Relaxed surfaces of NbV6Mg13F40 (Pmmm)

Miller indices refer to the conventional cell with roughly a = 6.7 Å, b = 6.7 Å, c = 15.4 Å. A slab's termination, or an adsorbate's site, needn't be the most stable one. Unless it was free, the lattice is the bulk crystal's, which may come from another functional.

A (010) slab (80 F, 26 Mg, 2 Nb and 12 V atoms, net moment 6 μB), relaxed in r2SCAN+U with the first 50 atoms held:
120
Lattice="6.6956 0 0 0 15.5039 0 0 0 27.6317" pbc="T T F"
F 1.304 0 12.161
Mg 3.348 0 12.161
F 5.391 0 12.161
Mg 0 1.562 12.161
F 1.27 3.139 12.161
V 3.348 3.101 12.161
F 5.425 3.139 12.161
Mg 0 4.679 12.161
F 1.272 6.222 12.161
V 3.348 6.208 12.161
F 5.423 6.222 12.161
Mg 0 7.752 12.161
F 1.272 9.282 12.161
V 3.348 9.296 12.161
F 5.423 9.282 12.161
Mg 0 10.825 12.161
F 1.27 12.365 12.161
V 3.348 12.403 12.161
F 5.425 12.365 12.161
Mg 0 13.942 12.161
F 3.348 1.492 13.497
F 3.348 4.659 13.545
F 3.348 7.752 13.549
F 3.348 10.845 13.545
F 3.348 14.012 13.497
F 0 1.671 14.082
F 0 13.833 14.082
F 0 4.766 14.163
F 0 7.752 14.193
F 0 10.738 14.163
Nb 0 0 15.507
F 2.148 0 15.507
F 4.547 0 15.507
Mg 3.348 1.577 15.507
F 2.083 3.12 15.507
F 4.613 3.12 15.507
V 0 3.173 15.507
Mg 3.348 4.69 15.507
Mg 0 6.245 15.507
F 2.032 6.216 15.507
F 4.664 6.216 15.507
Mg 3.348 7.752 15.507
Mg 0 9.259 15.507
F 2.032 9.287 15.507
F 4.664 9.287 15.507
Mg 3.348 10.814 15.507
V 0 12.331 15.507
F 2.083 12.384 15.507
F 4.613 12.384 15.507
Mg 3.348 13.927 15.507
F 0 1.679 7.367
F 0 13.825 7.367
F 0 4.76 7.535
F 0 10.744 7.535
F 0 7.752 7.593
F 2.188 0 8.618
F 4.508 0 8.618
Nb 0 0 8.689
F 2.132 3.122 8.699
F 4.563 3.122 8.699
V 0 3.162 8.737
Mg 0 6.241 8.727
F 2.103 6.216 8.705
F 4.593 6.216 8.705
Mg 0 9.263 8.727
F 2.103 9.288 8.705
F 4.593 9.288 8.705
V 0 12.342 8.737
F 2.132 12.382 8.699
F 4.563 12.382 8.699
Mg 3.348 1.575 8.893
Mg 3.348 4.686 8.868
Mg 3.348 7.752 8.867
Mg 3.348 10.818 8.868
Mg 3.348 13.929 8.893
F 0 1.666 10.222
F 0 4.78 10.162
F 0 7.752 10.151
F 0 10.724 10.162
F 0 13.838 10.222
F 3.348 1.476 10.824
F 3.348 4.654 10.782
F 3.348 7.752 10.779
F 3.348 10.85 10.782
F 3.348 14.028 10.824
F 0 4.772 16.843
F 0 7.752 16.805
F 0 10.732 16.843
F 0 1.68 16.943
F 0 13.824 16.943
F 3.348 1.47 17.505
F 3.348 4.664 17.473
F 3.348 7.752 17.476
F 3.348 10.84 17.473
F 3.348 14.034 17.505
Mg 0 7.752 18.743
Mg 0 1.551 18.845
Mg 0 4.663 18.772
Mg 0 10.841 18.772
Mg 0 13.953 18.845
Mg 3.348 0 18.943
V 3.348 3.094 18.917
V 3.348 6.206 18.941
V 3.348 9.298 18.941
V 3.348 12.41 18.917
F 1.24 0 18.973
F 5.456 0 18.973
F 1.217 3.119 18.996
F 5.478 3.119 18.996
F 1.218 6.212 18.968
F 5.477 6.212 18.968
F 1.218 9.292 18.968
F 5.477 9.292 18.968
F 1.217 12.385 18.996
F 5.478 12.385 18.996
F 3.348 1.492 20.12
F 3.348 14.012 20.12
F 3.348 4.64 20.201
F 3.348 7.752 20.224
F 3.348 10.864 20.201

A (100) slab (80 F, 26 Mg, 2 Nb and 12 V atoms, net moment 6 μB), relaxed in r2SCAN+U with the first 50 atoms held:
120
Lattice="6.6924 0 0 0 15.5039 0 0 0 27.4438" pbc="T T F"
Nb 0 0 12.054
Mg 3.346 1.562 12.054
F 1.424 1.671 12.054
F 5.268 1.671 12.054
V 0 3.173 12.054
Mg 3.346 4.679 12.054
F 1.344 4.766 12.054
F 5.348 4.766 12.054
Mg 0 6.245 12.054
F 1.314 7.752 12.054
Mg 3.346 7.752 12.054
F 5.379 7.752 12.054
Mg 0 9.259 12.054
F 1.344 10.738 12.054
F 5.348 10.738 12.054
Mg 3.346 10.825 12.054
V 0 12.331 12.054
F 1.424 13.833 12.054
F 5.268 13.833 12.054
Mg 3.346 13.942 12.054
F 3.346 3.139 13.324
F 3.346 6.222 13.326
F 3.346 9.282 13.326
F 3.346 12.365 13.324
F 3.346 0 13.358
F 0 3.12 14.136
F 0 6.216 14.086
F 0 9.287 14.086
F 0 12.384 14.136
F 0 0 14.202
Mg 3.346 0 15.401
F 2.009 1.492 15.401
F 4.683 1.492 15.401
Mg 0 1.577 15.401
V 3.346 3.101 15.401
Mg 0 4.69 15.401
F 1.962 4.659 15.401
F 4.73 4.659 15.401
V 3.346 6.208 15.401
Mg 0 7.752 15.401
F 1.958 7.752 15.401
F 4.735 7.752 15.401
V 3.346 9.296 15.401
Mg 0 10.814 15.401
F 1.962 10.845 15.401
F 4.73 10.845 15.401
V 3.346 12.403 15.401
Mg 0 13.927 15.401
F 2.009 14.012 15.401
F 4.683 14.012 15.401
F 0 0 7.363
F 0 3.116 7.457
F 0 6.209 7.523
F 0 9.294 7.523
F 0 12.388 7.457
Mg 0 1.533 8.513
Mg 0 13.971 8.513
F 2.063 1.453 8.627
F 4.63 1.453 8.627
Mg 0 4.65 8.628
Mg 0 10.854 8.628
F 2.063 14.051 8.627
F 4.63 14.051 8.627
V 3.346 3.062 8.736
F 2.02 4.629 8.669
F 4.673 4.629 8.669
Mg 0 7.752 8.667
F 2.017 7.752 8.687
F 4.675 7.752 8.687
F 2.02 10.875 8.669
F 4.673 10.875 8.669
V 3.346 12.442 8.736
V 3.346 6.192 8.754
V 3.346 9.312 8.754
Mg 3.346 0 8.881
F 0 0 9.866
F 0 3.078 9.973
F 0 12.426 9.973
F 0 6.2 10.062
F 0 9.304 10.062
F 3.346 0 10.797
F 3.346 3.13 10.766
F 3.346 6.22 10.776
F 3.346 9.284 10.776
F 3.346 12.374 10.766
F 0 0.001 16.702
F 0 3.131 16.676
F 0 6.223 16.674
F 0 9.281 16.674
F 0 12.374 16.677
F 3.346 15.502 17.395
F 3.346 3.175 17.466
F 3.346 6.231 17.481
F 3.346 9.271 17.481
F 3.346 12.328 17.467
Mg 0 6.266 18.589
Mg 0 9.235 18.589
F 1.365 1.693 18.745
F 5.327 1.693 18.745
V 0 3.217 18.708
V 0 12.283 18.71
Nb 0 -0.001 18.842
Mg 3.346 1.585 18.814
F 1.286 4.814 18.823
F 5.407 4.814 18.823
F 1.256 7.751 18.807
F 5.437 7.751 18.807
F 1.286 10.686 18.823
F 5.407 10.686 18.823
F 1.364 13.807 18.755
F 5.328 13.807 18.755
Mg 3.346 13.916 18.817
Mg 3.346 4.698 18.885
Mg 3.346 7.751 18.889
Mg 3.346 10.803 18.885
F 3.346 0 19.911
F 3.346 3.131 19.978
F 3.346 6.226 20.024
F 3.346 9.275 20.024
F 3.346 12.369 19.979

A (110) slab (120 F, 39 Mg, 3 Nb and 18 V atoms, net moment 9 μB), relaxed in r2SCAN+U with the first 78 atoms held:
180
Lattice="9.4668 0 0 0 15.5039 0 0 0 28.5512" pbc="T T F"
F 0.943 1.492 11.632
F 5.681 4.766 11.637
F 5.681 10.738 11.637
F 0.943 14.012 11.632
F 5.738 1.671 11.694
F 0.976 4.659 11.666
F 0.979 7.752 11.669
F 0.976 10.845 11.666
F 5.738 13.833 11.694
F 8.019 0 12.131
F 3.294 6.216 12.123
F 3.294 9.287 12.123
F 3.212 0 12.206
F 3.258 3.12 12.159
F 7.995 3.139 12.156
F 7.996 6.222 12.154
F 7.996 9.282 12.154
F 3.258 12.384 12.159
F 7.995 12.365 12.156
Mg 2.363 1.577 13.054
Mg 7.097 1.562 13.054
Mg 2.363 4.69 13.054
Mg 7.097 4.679 13.054
Mg 2.363 7.752 13.054
Mg 7.097 7.752 13.054
Mg 2.363 10.814 13.054
Mg 7.097 10.825 13.054
Mg 2.363 13.927 13.054
Mg 7.097 13.942 13.054
F 1.515 0 13.901
F 1.469 3.12 13.948
F 1.469 12.384 13.948
F 6.174 0 13.976
F 6.198 3.139 13.952
F 1.433 6.216 13.984
F 6.197 6.222 13.953
F 1.433 9.287 13.984
F 6.197 9.282 13.953
F 6.198 12.365 13.952
F 8.455 1.671 14.413
F 3.75 4.659 14.441
F 3.747 7.752 14.438
F 3.75 10.845 14.441
F 8.455 13.833 14.413
F 3.784 1.492 14.475
F 8.512 4.766 14.47
F 8.534 7.752 14.491
F 8.512 10.738 14.47
F 3.784 14.012 14.475
Mg 4.729 0 15.42
Nb 9.462 0 15.42
V 4.729 3.101 15.42
V 9.462 3.173 15.42
V 4.729 6.208 15.42
Mg 9.462 6.245 15.42
V 4.729 9.296 15.42
Mg 9.462 9.259 15.42
V 9.462 12.331 15.42
V 4.729 12.403 15.42
F 0.924 7.752 16.349
F 5.674 1.492 16.366
F 1.002 1.671 16.428
F 5.707 4.659 16.399
F 0.946 4.766 16.371
F 5.711 7.752 16.403
F 0.946 10.738 16.371
F 5.707 10.845 16.399
F 1.002 13.833 16.428
F 5.674 14.012 16.366
F 3.284 0 16.865
F 3.259 3.139 16.889
F 7.989 3.12 16.893
F 3.261 6.222 16.888
F 8.025 6.216 16.857
F 3.261 9.282 16.888
F 8.025 9.287 16.857
F 3.259 12.365 16.889
F 7.989 12.384 16.893
F 2.857 0 7.301
F 2.959 3.119 7.314
F 7.617 6.215 7.344
F 7.617 9.289 7.344
F 2.958 12.385 7.314
F 7.984 0 7.371
F 7.808 3.128 7.365
F 3.091 6.215 7.382
F 3.091 9.289 7.382
F 7.808 12.376 7.365
Mg 7.271 1.546 8.27
Mg 2.336 1.566 8.258
Mg 2.457 4.669 8.31
Mg 7.127 4.658 8.316
Mg 2.499 7.752 8.346
Mg 7.065 7.752 8.338
Mg 2.457 10.835 8.31
Mg 7.127 10.846 8.315
Mg 2.336 13.938 8.258
Mg 7.271 13.958 8.27
F 6.117 0 8.927
F 1.345 3.13 9.142
F 6.117 3.089 9.137
F 1.38 6.216 9.141
F 1.38 9.288 9.141
F 1.345 12.374 9.142
F 6.117 12.414 9.137
F 1.322 0 9.227
F 6.047 6.203 9.244
F 6.047 9.301 9.244
F 3.683 1.662 9.643
F 3.684 13.842 9.643
F 8.45 4.661 9.734
F 8.445 7.752 9.71
F 8.45 10.843 9.734
F 8.482 1.483 9.795
F 3.75 4.75 9.773
F 3.78 7.752 9.823
F 3.75 10.754 9.773
F 8.482 14.021 9.795
Nb 4.732 0 10.633
Mg -0.001 0 10.714
V 9.454 3.104 10.693
V 4.724 3.151 10.674
Mg 4.725 6.238 10.719
V 9.457 6.211 10.677
Mg 4.725 9.266 10.719
V 9.457 9.293 10.677
V 4.724 12.353 10.673
V 9.454 12.4 10.693
F 5.661 7.752 11.631
F 7.9 15.5 16.959
Mg 2.417 1.566 17.794
Mg 7.04 1.57 17.811
Mg 2.343 4.68 17.791
Mg 7.115 4.68 17.771
Mg 2.333 7.75 17.777
Mg 7.14 7.751 17.764
Mg 2.342 10.817 17.782
Mg 7.107 10.831 17.78
Mg 2.393 13.933 17.788
Mg 7.027 13.949 17.819
F 1.468 0.002 18.636
F 6.19 6.22 18.649
F 6.194 9.281 18.649
F 6.054 0.037 18.667
F 1.464 3.116 18.692
F 6.167 3.144 18.664
F 1.405 6.22 18.661
F 1.407 9.281 18.661
F 1.426 12.364 18.66
F 6.145 12.381 18.707
F 8.448 1.449 19.203
F 3.826 1.608 19.157
F 8.455 4.654 19.201
F 3.716 4.796 19.218
F 3.726 7.743 19.198
F 8.461 7.752 19.221
F 3.74 10.684 19.187
F 8.442 10.852 19.213
F 8.414 14.06 19.234
F 3.67 13.812 19.252
Mg 0.113 0.005 20.028
Mg 4.824 6.252 20.032
Mg 4.829 9.221 20.027
V 9.456 3.062 20.142
V 9.461 12.441 20.139
V 4.751 3.197 20.16
V 0.025 6.194 20.187
V 0.026 9.309 20.184
V 4.683 12.267 20.204
Nb 4.716 15.435 20.369
F 5.446 7.738 21.015
F 0.72 1.457 21.081
F 5.667 1.69 21.136
F 5.445 4.812 21.104
F 5.436 10.66 21.109
F 0.798 10.898 21.145
F 0.732 14.046 21.066
F 0.773 4.607 21.164
F 0.793 7.753 21.195
F 5.103 13.739 21.534

A (101) slab (80 F, 26 Mg, 2 Nb and 12 V atoms, net moment 6 μB), relaxed in r2SCAN+U with the first 48 atoms held:
120
Lattice="6.6924 0 0 0 16.888 0 0 0 27.6858" pbc="T T F"
F 1.344 9.858 11.647
F 5.348 9.858 11.647
F 0 15.085 11.565
V 3.346 1.519 11.693
F 0 4.901 11.72
Mg 3.346 9.938 11.682
F 3.346 8.017 12.238
Mg 0 2.979 12.323
F 1.962 2.95 12.311
F 4.73 2.95 12.311
V 0 11.321 12.279
F 3.346 14.751 12.339
F 0 1.036 12.862
V 3.346 4.372 12.925
F 0 7.721 12.938
F 1.424 12.699 12.874
F 5.268 12.699 12.874
Mg 3.346 12.8 12.918
Mg 0 5.789 13.537
F 1.958 5.789 13.537
F 4.735 5.789 13.537
F 3.346 10.848 13.459
Nb 0 14.233 13.537
F 3.346 0.73 13.615
F 0 3.858 14.136
V 3.346 7.206 14.149
F 0 10.543 14.212
Mg 3.346 15.667 14.156
F 1.424 15.767 14.199
F 5.268 15.767 14.199
F 3.346 13.716 14.734
V 0 0.258 14.795
F 3.346 3.562 14.836
Mg 0 8.6 14.751
F 1.962 8.628 14.763
F 4.73 8.628 14.763
Mg 3.346 1.641 15.392
F 1.344 1.721 15.426
F 5.348 1.721 15.426
F 0 6.677 15.354
V 3.346 10.059 15.381
F 0 13.382 15.509
F 3.346 16.611 15.947
Mg 0 3.079 16.013
F 3.346 6.371 16.049
Mg 0 11.459 15.985
F 2.009 11.536 16.019
F 4.683 11.536 16.019
Nb 0 16.53 7.388
F 3.346 3.285 7.51
F 1.309 1.414 7.73
F 5.384 1.414 7.73
F 0 14.496 7.721
Mg 3.346 1.497 8.149
F 1.697 11.769 8.329
F 4.995 11.769 8.329
V 0 2.833 8.598
F 3.346 6.228 8.667
F 3.346 16.585 8.729
Mg 0 11.1 8.829
Mg 3.346 4.399 9.127
F 1.269 4.358 9.161
F 5.424 4.358 9.161
V 3.346 12.658 9.167
F 0 9.331 9.305
F 0 16.24 9.426
Mg 0 14.198 9.739
F 3.346 2.434 9.849
F 2.005 14.214 9.806
F 4.687 14.214 9.806
Mg 0 5.676 9.981
F 3.346 9.092 9.953
Mg 3.346 7.213 10.32
F 1.29 7.057 10.427
F 5.403 7.057 10.427
F 0 12.314 10.382
Mg 3.346 15.573 10.431
F 0 2.047 10.492
F 3.346 5.177 11.004
Mg 0 8.484 11.031
F 1.997 0.039 11.121
F 4.695 0.039 11.121
F 3.346 11.904 11.095
Mg 0 0.136 11.168
Mg 3.346 4.468 16.485
F 1.315 4.463 16.57
F 5.377 4.463 16.57
F 0 9.513 16.567
Mg 3.346 12.913 16.63
F 0 16.304 16.693
F 3.346 2.558 17.199
Mg 0 5.877 17.221
F 2.03 14.336 17.201
F 4.662 14.336 17.201
F 3.346 9.119 17.296
Mg 0 14.214 17.415
F 0 12.32 17.737
F 0 2.225 17.784
V 3.346 15.788 17.804
F 1.343 7.234 17.857
Mg 3.346 7.225 17.898
F 5.349 7.234 17.857
F 3.346 5.196 18.218
F 3.346 12.108 18.375
Mg 0 0.255 18.545
V 0 8.775 18.501
F 2.041 0.361 18.565
F 4.651 0.361 18.565
Mg 3.346 10.326 18.837
F 0 4.977 18.987
F 0 15.29 19.014
V 3.346 1.872 19.109
F 1.64 9.683 19.347
F 5.052 9.683 19.347
Mg 0 3.162 19.481
F 2.031 3.312 19.94
F 4.661 3.312 19.94
F 3.346 6.912 19.943
V 3.346 4.956 20.134
F 0 1.391 20.157

A (001) slab (80 F, 26 Mg, 2 Nb and 12 V atoms, net moment 6 μB), relaxed in r2SCAN+U:
120
Lattice="6.6956 0 0 0 13.3848 0 0 0 30.2839" pbc="T T F"
F 1.487 10.119 7.465
F 5.209 10.119 7.465
F 2.085 13.183 7.496
F 4.61 13.183 7.496
Nb 0 13.222 7.559
Mg 3.348 10.246 7.7
F 0 1.698 8.633
F 3.348 8.591 8.84
Mg 0 9.843 8.791
Mg 3.348 0.104 8.907
F 3.348 2.02 8.949
F 3.348 4.893 8.899
F 0 5.291 8.907
F 0 7.968 8.934
F 0 11.805 9.087
Mg 0 3.49 9.217
F 3.348 11.443 9.151
Mg 3.348 6.712 9.251
V 0 0.032 10.439
V 3.348 3.4 10.412
F 2.054 0.06 10.491
F 4.642 0.06 10.491
V 0 6.679 10.493
F 1.282 9.929 10.496
F 5.413 9.929 10.496
F 1.273 3.361 10.619
F 5.423 3.361 10.619
V 3.348 9.976 10.578
F 2.069 6.722 10.651
F 4.627 6.722 10.651
Mg 3.348 0.034 12.014
F 3.348 2.009 12.014
Mg 0 10.009 11.996
F 3.348 11.431 12.048
F 0 12.065 12.026
F 0 1.349 12.072
F 3.348 4.729 12.059
F 3.348 8.608 12.122
Mg 0 3.355 12.17
F 0 5.347 12.167
Mg 3.348 6.664 12.214
F 0 7.999 12.156
F 2.029 0.015 13.548
F 4.667 0.015 13.548
V 3.348 3.347 13.601
F 1.27 10.045 13.561
V 3.348 10.045 13.6
F 5.426 10.045 13.561
Mg 0 13.38 13.572
F 1.273 3.343 13.668
F 5.423 3.343 13.668
Mg 0 6.685 13.656
F 2.026 6.671 13.69
F 4.67 6.671 13.69
Mg 3.348 0.002 15.067
F 0 1.309 15.113
F 3.348 1.959 15.139
F 3.348 8.651 15.145
Mg 0 10.034 15.081
F 3.348 11.431 15.127
F 0 12.069 15.087
Mg 0 3.342 15.203
F 3.348 4.739 15.157
F 0 5.376 15.197
Mg 3.348 6.695 15.217
F 0 8.001 15.172
F 1.273 10.036 16.616
F 5.423 10.036 16.616
Mg 0 13.378 16.628
F 2.026 13.363 16.594
F 4.67 13.363 16.594
F 1.27 3.353 16.723
V 3.348 3.353 16.684
F 5.426 3.353 16.723
Mg 0 6.687 16.712
F 2.029 6.708 16.736
F 4.667 6.708 16.736
V 3.348 10.04 16.684
F 0 1.306 18.129
Mg 0 10.048 18.114
F 0 12.039 18.117
Mg 3.348 13.356 18.07
F 3.348 1.915 18.162
F 3.348 4.738 18.236
F 0 8.041 18.212
F 3.348 11.421 18.225
Mg 0 3.317 18.288
F 0 5.373 18.258
Mg 3.348 6.727 18.27
F 3.348 8.701 18.271
F 2.069 0.029 19.634
F 4.627 0.029 19.634
V 3.348 3.284 19.706
F 1.273 10.054 19.666
F 5.423 10.054 19.666
F 1.282 3.237 19.789
F 5.414 3.237 19.789
V 0 6.724 19.845
F 2.054 6.753 19.793
F 4.642 6.753 19.793
V 0 13.372 19.791
V 3.348 10.093 19.872
Mg 3.348 0.02 21.034
F 3.348 4.75 21.133
Mg 0 10.183 21.067
F 0 5.113 21.197
F 3.348 8.712 21.335
F 0 1.275 21.351
F 3.348 1.898 21.445
Mg 3.348 6.796 21.377
F 3.348 11.585 21.386
F 0 11.983 21.377
Mg 0 3.151 21.493
F 0 8.391 21.652
Mg 3.348 3.554 22.585
Nb 0 6.53 22.724
F 1.487 3.426 22.819
F 5.209 3.426 22.819
F 2.085 6.491 22.788
F 4.61 6.491 22.788
